Relaxed structures from a DFT study of a free-standing (011) film of 6 cation layers cut from polar orthorhombic (Pca21) HfO2; polar axis c, bare

They can include metastable forms, forms that only their symmetry keeps from distorting, and reference structures, such as a clean host or a free molecule. Many lattices were held, and may come from another functional. Learned potentials proposed many of the starting structures, and made any amorphous part.

A film (12 Hf and 24 O atoms), relaxed in r2SCAN+rVV10:
36
Lattice="5.2247 0 0 0 7.1084 0 0 0 24.2" pbc="T T F"
O 0.093 1.258 6.986
Hf 4.707 3.054 7.724
O 3.729 5.02 7.679
O 2.901 2.286 7.777
Hf 5.161 6.577 7.83
O 0.971 4.789 7.962
O 1.381 7.064 9.223
Hf 2.49 5.249 9.332
O 3.976 6.992 9.347
Hf 2.633 1.608 9.638
O 4.603 2.687 9.632
O 1.951 3.419 10.082
O 3.915 5.087 10.982
Hf 0.224 3.598 11.335
O 1.312 5.453 11.251
Hf 5.09 6.951 11.306
O 3.419 1.019 11.467
O 0.924 1.55 11.536
O 4.052 3.292 12.834
Hf 2.813 5.217 12.893
Hf 2.457 1.746 13.104
O 1.426 3.6 13.059
O 4.567 6.346 13.158
O 1.874 6.881 13.554
O 3.848 1.464 14.572
Hf 5.036 3.359 14.833
O 3.31 4.607 14.832
O 1.286 1.836 14.905
Hf 0.134 7.084 15.122
O 0.724 5.1 15.358
Hf 2.777 1.664 16.436
Hf 2.415 5.261 16.481
O 3.898 6.796 16.502
O 4.549 2.653 16.578
O 1.455 0.02 16.731
O 2.152 3.443 17.214

A film (12 Hf and 24 O atoms), relaxed in r2SCAN+rVV10:
36
Lattice="5.2247 0 0 0 7.1084 0 0 0 23.3" pbc="T T F"
O 2.072 1.556 6.994
O 2.072 5.11 6.994
O 4.869 1.556 7.057
O 4.868 5.11 7.056
Hf 0.929 3.333 7.399
Hf 0.929 6.887 7.399
Hf 3.482 1.556 8.517
Hf 3.482 5.11 8.517
O 2.364 3.333 8.799
O 2.364 6.887 8.799
O 4.868 3.333 8.949
O 4.868 6.887 8.949
O 3.798 1.556 10.659
O 3.799 5.11 10.659
O 1.074 1.556 10.792
O 1.074 5.11 10.792
Hf 0.031 3.333 11.04
Hf 0.031 6.887 11.04
Hf 2.545 1.556 12.26
Hf 2.545 5.11 12.26
O 1.502 3.333 12.509
O 1.503 6.887 12.509
O 4.002 3.333 12.642
O 4.002 6.887 12.642
O 2.927 1.556 14.352
O 2.927 5.11 14.353
O 0.206 1.556 14.502
O 0.206 5.11 14.502
Hf 4.311 3.333 14.785
Hf 4.311 6.887 14.785
Hf 1.64 1.556 15.901
Hf 1.64 5.11 15.901
O 2.924 3.333 16.245
O 2.924 6.887 16.245
O 0.496 3.333 16.306
O 0.496 6.887 16.306
